Relaxed crystal structures

HgGa2Al2 (R-3m), relaxed in r2SCAN+rVV10:
{"group": "R-3m", "cell": {"a": 2.898, "c": 38.048}, "sites": [["Hg", "3a", 0, 0, 0], ["Ga", "6c", 0, 0, 0.4098], ["Al", "6c", 0, 0, 0.1964]]}

HgZn2Al2 (Immm), relaxed in r2SCAN+rVV10:
{"group": "Immm", "cell": {"a": 2.848, "b": 3.926, "c": 14.853}, "sites": [["Hg", "2a", 0, 0, 0], ["Zn", "4i", 0, 0, 0.3873], ["Al", "4i", 0, 0, 0.2005]]}

HgZn2Al2 (Immm), relaxed in optB86b-vdW:
{"group": "Immm", "cell": {"a": 2.992, "b": 4.007, "c": 14.315}, "sites": [["Hg", "2a", 0, 0, 0], ["Zn", "4i", 0, 0, 0.3914], ["Al", "4i", 0, 0, 0.2015]]}

Ag2HgCd2 (I4/mmm), relaxed in r2SCAN+rVV10:
{"group": "I4/mmm", "cell": {"a": 3.357, "c": 16.929}, "sites": [["Hg", "2a", 0, 0, 0], ["Ag", "4e", 0, 0, 0.3999], ["Cd", "4e", 0, 0, 0.1957]]}

Ag2HgZn2 (I4/mmm), relaxed in r2SCAN+rVV10:
{"group": "I4/mmm", "cell": {"a": 3.075, "c": 17.409}, "sites": [["Hg", "2a", 0, 0, 0], ["Ag", "4e", 0, 0, 0.3833], ["Zn", "4e", 0, 0, 0.209]]}

Au2HgZn2 (I4/mmm), relaxed in r2SCAN+rVV10:
{"group": "I4/mmm", "cell": {"a": 3.379, "c": 14.82}, "sites": [["Hg", "2a", 0, 0, 0], ["Au", "4e", 0, 0, 0.3783], ["Zn", "4e", 0, 0, 0.2003]]}

Cu2HgZn2 (I4/mmm), relaxed in r2SCAN+rVV10:
{"group": "I4/mmm", "cell": {"a": 3.042, "c": 15.127}, "sites": [["Hg", "2a", 0, 0, 0], ["Cu", "4e", 0, 0, 0.3851], ["Zn", "4e", 0, 0, 0.2008]]}

Ag2HgAl2 (I4/mmm), relaxed in r2SCAN+rVV10:
{"group": "I4/mmm", "cell": {"a": 2.881, "c": 21.037}, "sites": [["Hg", "2a", 0, 0, 0], ["Ag", "4e", 0, 0, 0.3888], ["Al", "4e", 0, 0, 0.2029]]}

Ag2HgZn2 (I4/mmm), relaxed in r2SCAN+rVV10:
{"group": "I4/mmm", "cell": {"a": 3.323, "c": 15.099}, "sites": [["Hg", "2a", 0, 0, 0], ["Zn", "4e", 0, 0, 0.3897], ["Ag", "4e", 0, 0, 0.1972]]}

HgCd2Zn2 (R-3m), relaxed in r2SCAN+rVV10:
{"group": "R-3m", "cell": {"a": 3.134, "c": 33.238}, "sites": [["Hg", "3a", 0, 0, 0], ["Cd", "6c", 0, 0, 0.1295], ["Zn", "6c", 0, 0, 0.2689]]}

Ag2HgZn2 (I4mm), relaxed in r2SCAN+rVV10:
{"group": "I4mm", "cell": {"a": 3.185, "c": 16.271}, "sites": [["Hg", "2a", 0, 0, 0], ["Ag", "2a", 0, 0, 0.6178], ["Zn", "2a", 0, 0, 0.2096], ["Ag", "2a", 0, 0, 0.8018], ["Zn", "2a", 0, 0, 0.3939]]}

Ag2HgZn2 (P4/mbm), relaxed in r2SCAN+rVV10:
{"group": "P4/mbm", "cell": {"a": 7.249, "c": 3.19}, "sites": [["Hg", "2a", 0, 0, 0], ["Ag", "4h", 0.1576, 0.6576, 0.5], ["Zn", "4g", 0.3635, 0.8635, 0]]}

Ag2HgZn2 (R-3m), relaxed in r2SCAN+rVV10:
{"group": "R-3m", "cell": {"a": 2.95, "c": 33.448}, "sites": [["Hg", "3a", 0, 0, 0], ["Zn", "6c", 0, 0, 0.1367], ["Ag", "6c", 0, 0, 0.2594]]}
